Relaxed structures: In0.75Ga0.25As0.8125Sb0.1875/In0.1875Al0.8125As0.1875Sb0.8125 on InAs(001)

Each layer is strained to the substrate's lattice, and an alloy is one quasirandom cell.

A superlattice of the two layers (Al19As24Ga6In23Sb24), relaxed in r2SCAN:
96
Lattice="8.6069 0 0 0 8.6069 0 0 0 36.6427" pbc="T T T"
In 8.603 0.118 0.717
In 8.51 4.166 0.669
In 4.305 0.034 0.784
Ga 4.406 4.243 0.776
Sb 2.219 4.267 2.229
As 2.131 0.042 2.257
As 6.471 0.118 2.276
As 6.39 4.177 2.266
Ga 6.432 2.12 3.732
In 6.46 6.471 3.681
In 2.134 6.551 3.816
In 2.156 2.063 3.897
As 4.448 2.087 5.23
As 8.449 2.098 5.209
As 4.344 6.52 5.253
As 8.554 6.515 5.278
In 4.387 4.299 6.654
In 8.517 4.289 6.661
In 4.376 0.005 6.872
In 8.522 0.02 6.885
As 2.159 0.005 8.32
Sb 2.15 4.296 8.266
As 6.434 0 8.526
Sb 6.451 4.314 8.502
In 2.17 2.084 9.922
Ga 6.438 2.058 9.916
In 2.169 6.522 9.931
Ga 6.442 6.559 9.928
As 8.492 2.097 11.293
As 8.482 6.515 11.318
As 4.423 2.187 11.359
As 4.439 6.423 11.381
Ga 4.467 4.291 12.705
In 8.446 4.293 12.745
In 4.368 0.016 12.895
In 8.533 0.017 12.906
Sb 2.265 4.33 14.129
As 6.331 4.219 14.337
As 2.151 8.593 14.319
As 6.444 0.094 14.511
In 2.179 2.127 15.804
Ga 6.401 2.191 15.83
In 6.398 6.42 15.863
In 2.2 6.492 15.877
As 8.516 2.266 17.184
As 4.369 2.151 17.311
As 8.603 6.36 17.313
As 4.302 6.479 17.49
Al 0 4.278 18.63
In 8.604 0.042 18.671
Al 4.305 0.07 18.728
Al 4.295 4.256 18.673
Sb 6.461 4.201 20.171
Sb 2.14 4.262 20.226
Sb 6.39 0.129 20.318
Sb 2.214 0.047 20.382
Al 2.191 6.4 21.812
In 6.404 6.424 21.808
Al 2.063 2.22 21.931
Al 6.543 2.215 21.911
As 8.59 2.284 23.323
Sb 4.321 2.196 23.402
Sb 0.068 6.343 23.369
Sb 4.226 6.424 23.527
In 0.01 0.101 24.828
Al 8.524 4.2 24.921
Al 4.298 0.051 24.96
Al 4.41 4.258 25.057
Sb 2.13 4.254 26.436
As 6.498 4.254 26.433
Sb 2.195 0.049 26.549
Sb 6.417 0.025 26.531
Al 6.457 6.312 27.873
Al 6.538 2.274 27.982
Al 2.17 6.417 27.964
Al 2.058 2.194 28.077
As 8.592 2.252 29.414
Sb 8.594 6.353 29.433
Sb 4.309 2.191 29.49
Sb 4.334 6.408 29.524
Al 4.299 0.028 31.023
In 0.009 0.091 30.963
Al 0.021 4.184 30.954
Al 4.291 4.266 31.11
Sb 6.509 4.169 32.537
Sb 6.385 0.127 32.605
Sb 2.106 4.262 32.619
Sb 2.227 0.013 32.691
In 6.45 6.436 34.123
Al 2.174 6.41 34.194
Al 2.071 2.17 34.264
Al 6.547 2.165 34.26
As 8.603 2.127 35.631
Sb 4.319 2.237 35.73
Sb 4.268 6.346 35.838
Sb 0.061 6.46 35.753
